Relaxed point defects in MgSb2S4 (C2/m)

Each is one defect in a periodic cell, named by the atoms that it adds and removes. Nearby atoms may have rearranged, and its site needn't be the most stable one. Unless it was free, the lattice is the bulk crystal's, which may come from another functional.

Sn in place of one Sb atom (Mg8S32Sb15Sn, charge +1), loosely relaxed in r2SCAN+rVV10:
56
Lattice="2.579 7.5729 -7.609 2.579 -7.5729 -7.609 -12.53 0 -0.0358" pbc="T T T"
S -2.829 0.002 -14.784
Sb 1.441 -0.001 -13.437
S -6.52 0.002 -12.883
S -0.199 1.895 -12.851
S -0.197 -1.897 -12.849
S 1.693 -3.783 -10.057
S 1.695 3.786 -10.057
S -4.816 -1.765 -9.969
S 1.707 -0.002 -10.048
S -4.812 1.77 -9.972
Sb 0.027 -5.679 -9.504
Sb 0.053 -1.884 -9.485
Sb 0.058 1.885 -9.486
Sb 0.025 5.681 -9.502
Sb -6.302 -3.799 -9.445
Sb -6.299 3.801 -9.446
Sn -6.242 0.004 -8.907
S -8.242 -5.672 -8.151
S -8.118 -1.745 -8.167
S -8.123 1.742 -8.169
S -8.243 5.669 -8.151
S -1.983 -3.781 -8.137
S -1.982 0 -8.119
S -1.982 3.777 -8.134
Mg -3.682 -5.675 -7.65
Mg 2.535 -3.829 -7.656
Mg 2.534 3.833 -7.655
Mg -3.651 -1.912 -7.601
Mg 2.546 0 -7.605
Mg -3.652 1.916 -7.603
Mg -3.682 5.675 -7.649
S 0.865 -5.691 -7.177
S 0.928 -1.904 -7.167
S 0.932 1.908 -7.168
S 0.864 5.694 -7.176
S -5.402 -3.787 -7.149
S -5.402 3.793 -7.149
S -5.216 0.006 -6.739
Sb -7.427 -5.706 -5.817
Sb -1.109 -3.812 -5.813
Sb -1.118 0.001 -5.797
Sb -1.107 3.81 -5.813
Sb -7.43 5.705 -5.818
Sb -7.373 -1.904 -5.722
Sb -7.379 1.899 -5.722
S -9.066 -3.76 -5.317
S -9.069 3.76 -5.318
S -2.721 -1.914 -5.21
S -9.023 -0.003 -5.222
S -2.724 1.913 -5.205
S -7.204 -1.919 -2.46
S -7.207 1.92 -2.461
S -0.904 -0.002 -2.448
Sb -8.848 0 -1.882
S -4.58 -0.003 -0.539
Mg -0.023 0 -0.03

Sn in place of one Sb atom (Mg16S64Sb31Sn, charge -1), relaxed in r2SCAN+rVV10:
112
Lattice="9.951 -7.5729 7.6448 9.951 7.5729 7.6448 -5.1581 0 15.218" pbc="T T T"
S 0.9 0 2.324
S 2.861 -1.979 5.158
S 2.861 1.983 5.157
Sn 1.016 0.001 5.655
Sb 7.368 -1.89 5.797
Sb 7.368 1.891 5.798
S 5.398 -3.786 7.145
S 5.386 0 7.141
S 5.399 3.786 7.145
Mg 3.633 -1.869 7.591
Mg -2.553 -0.001 7.607
Mg 3.633 1.869 7.59
S 8.263 -5.688 8.097
S 8.25 -1.898 8.104
S 1.951 0.001 8.102
S 8.25 1.898 8.104
S 8.262 5.687 8.097
Sb 0.029 -1.882 9.38
Sb 0.031 1.88 9.38
Sb 6.247 -3.784 9.46
Sb 6.232 0 9.461
Sb 6.247 3.783 9.46
S 10.848 -3.791 10.016
S 4.591 -1.897 10.021
S -1.617 0 10.002
S 10.845 0 10.023
S 4.59 1.896 10.02
S 10.847 3.79 10.016
S 6.458 -3.783 12.842
S 0.226 -1.893 12.812
S 12.773 -1.863 12.825
S 6.459 0.001 12.837
S 0.225 1.895 12.812
S 12.773 1.863 12.826
S 6.457 3.785 12.843
Sb 11.174 -3.809 13.354
Sb 4.808 -1.89 13.402
Sb 17.333 -1.894 13.438
Sb -1.429 0 13.366
Sb 11.102 0 13.418
Sb 4.808 1.89 13.401
Sb 17.333 1.895 13.438
Sb 11.175 3.809 13.354
S 2.801 -3.788 14.742
S 2.797 0 14.745
S 2.801 3.788 14.742
S 9.04 -5.651 14.76
S 9.045 -1.874 14.771
S 15.354 0 14.791
S 9.044 1.873 14.771
S 9.039 5.651 14.76
Mg 1.099 -1.896 15.224
Mg 1.098 1.896 15.224
Mg 7.379 -3.78 15.266
Mg 13.635 -1.893 15.253
Mg 7.373 0 15.262
Mg 13.634 1.893 15.254
Mg 7.378 3.78 15.266
S 5.65 -5.685 15.728
S 11.936 -3.773 15.717
S 5.644 -1.892 15.723
S -0.596 0 15.695
S 11.947 0 15.731
S 5.644 1.892 15.723
S 11.936 3.773 15.718
S 5.649 5.685 15.728
Sb -2.605 -1.892 17.026
Sb -2.604 1.891 17.026
Sb 3.655 -3.788 17.059
Sb 9.892 -1.9 17.083
Sb 3.648 -0.001 17.063
Sb 16.2 -0.001 17.11
Sb 9.892 1.898 17.082
Sb 3.654 3.786 17.059
S 2 -1.896 17.631
S 1.999 1.893 17.63
S 8.282 -3.787 17.668
S 14.548 -1.893 17.673
S 8.252 -0.001 17.685
S 14.549 1.891 17.674
S 8.281 3.785 17.669
S 3.864 -3.78 20.428
S 3.861 0.001 20.433
S 3.864 3.781 20.428
S 10.177 -1.889 20.461
S 16.416 0.001 20.483
S 10.177 1.89 20.461
Sb 8.519 -3.787 21.009
Sb 8.523 0 21.016
Sb 8.519 3.788 21.009
Sb 14.763 -1.891 21.051
Sb 14.763 1.892 21.051
S 6.508 -5.667 22.334
S 6.492 -1.889 22.349
S 6.492 1.889 22.349
S 6.508 5.666 22.335
S 12.749 0 22.386
Mg 4.796 -3.788 22.823
Mg 4.787 0 22.832
Mg 4.796 3.788 22.823
Mg 4.813 7.573 22.797
Mg 11.051 -1.893 22.87
Mg 11.051 1.893 22.87
S 9.353 -3.78 23.34
S 9.353 0 23.349
S 9.354 3.781 23.34
Sb 7.339 -1.893 24.67
Sb 13.605 -0.001 24.702
Sb 7.339 1.894 24.671
S 11.951 -1.895 25.274
S 11.951 1.893 25.274
S 13.823 0.001 28.059

Sn in place of one Sb atom (Mg16S64Sb31Sn, atomic moments summing to 0.7 μB), relaxed in r2SCAN+rVV10:
112
Lattice="9.951 -7.5729 7.6448 9.951 7.5729 7.6448 -5.1581 0 15.218" pbc="T T T"
Mg -0.003 0.001 0.01
S 0.882 0 2.432
S 2.755 -1.908 5.224
S 2.755 1.911 5.223
Sb 7.397 -1.891 5.808
Sb 7.397 1.894 5.808
Sn 1.133 0.001 5.926
S 5.387 -3.784 7.153
S 5.382 0 7.152
S 5.388 3.785 7.153
Mg 9.95 -3.787 7.646
Mg 3.676 -1.894 7.641
Mg -2.577 0 7.617
Mg 9.952 0 7.645
Mg 3.676 1.895 7.641
Mg 9.95 3.788 7.646
S 8.246 -5.679 8.123
S 8.249 -1.893 8.125
S 8.249 1.894 8.125
S 8.246 5.681 8.123
S 2.025 0 8.245
Sb 6.247 -3.788 9.471
Sb 0.009 -1.888 9.452
Sb 6.239 -0.001 9.47
Sb 0.009 1.887 9.452
Sb 6.247 3.787 9.471
S 4.603 -1.902 10.047
S -1.638 -0.001 10.021
S 4.603 1.9 10.048
S 10.849 -3.783 10.061
S 10.858 -0.001 10.055
S 10.85 3.782 10.061
S 6.474 -3.786 12.838
S 0.206 -1.89 12.824
S 6.475 0.001 12.847
S 0.206 1.893 12.824
S 6.474 3.788 12.838
S 12.742 -1.887 12.862
S 12.741 1.889 12.862
Sb 11.105 -3.781 13.421
Sb 4.823 -1.89 13.413
Sb 17.347 -1.89 13.449
Sb -1.442 0.001 13.403
Sb 11.084 0.001 13.432
Sb 4.823 1.892 13.413
Sb 17.347 1.894 13.45
Sb 11.105 3.785 13.421
S 9.108 -5.718 14.753
S 2.816 -3.788 14.76
S 9.074 -1.887 14.773
S 2.816 0 14.759
S 15.344 0.001 14.8
S 9.075 1.887 14.773
S 2.816 3.788 14.759
S 9.108 5.718 14.753
Mg 7.386 -3.786 15.237
Mg 1.11 -1.893 15.237
Mg 1.11 1.893 15.237
Mg 7.386 3.787 15.237
Mg 13.641 -1.891 15.279
Mg 7.373 0 15.26
Mg 13.64 1.892 15.279
S 5.687 -5.676 15.728
S 5.672 -1.896 15.731
S -0.593 0 15.719
S 5.672 1.896 15.731
S 5.687 5.676 15.729
S 11.93 -3.778 15.755
S 11.933 0.001 15.75
S 11.931 3.779 15.755
Sb 3.667 -3.786 17.078
Sb -2.621 -1.887 17.079
Sb 9.918 -1.897 17.091
Sb 3.666 -0.001 17.078
Sb 16.194 -0.001 17.118
Sb -2.621 1.886 17.079
Sb 9.918 1.896 17.091
Sb 3.667 3.784 17.078
S 8.278 -3.8 17.639
S 2.019 -1.894 17.647
S 2.019 1.892 17.647
S 8.278 3.799 17.639
S 14.548 -1.893 17.688
S 8.273 0 17.671
S 14.548 1.892 17.689
S 3.886 -3.785 20.453
S 10.153 -1.895 20.471
S 3.887 0.002 20.454
S 16.427 0.001 20.49
S 10.153 1.898 20.471
S 3.885 3.788 20.454
Sb 8.506 -3.787 21.042
Sb 8.507 0.001 21.039
Sb 8.506 3.79 21.042
Sb 14.778 -1.891 21.057
Sb 14.778 1.893 21.057
S 6.496 -5.682 22.398
S 6.497 -1.895 22.383
S 12.767 0 22.405
S 6.497 1.895 22.383
S 6.496 5.683 22.398
Mg 11.059 -1.895 22.882
Mg 11.059 1.895 22.882
S 9.353 -3.789 23.36
S 9.356 0 23.36
S 9.353 3.789 23.36
Sb 7.346 -1.895 24.702
Sb 13.61 -0.001 24.725
Sb 7.346 1.894 24.702
S 11.966 -1.895 25.292
S 11.967 1.892 25.292
S 13.838 0.002 28.101
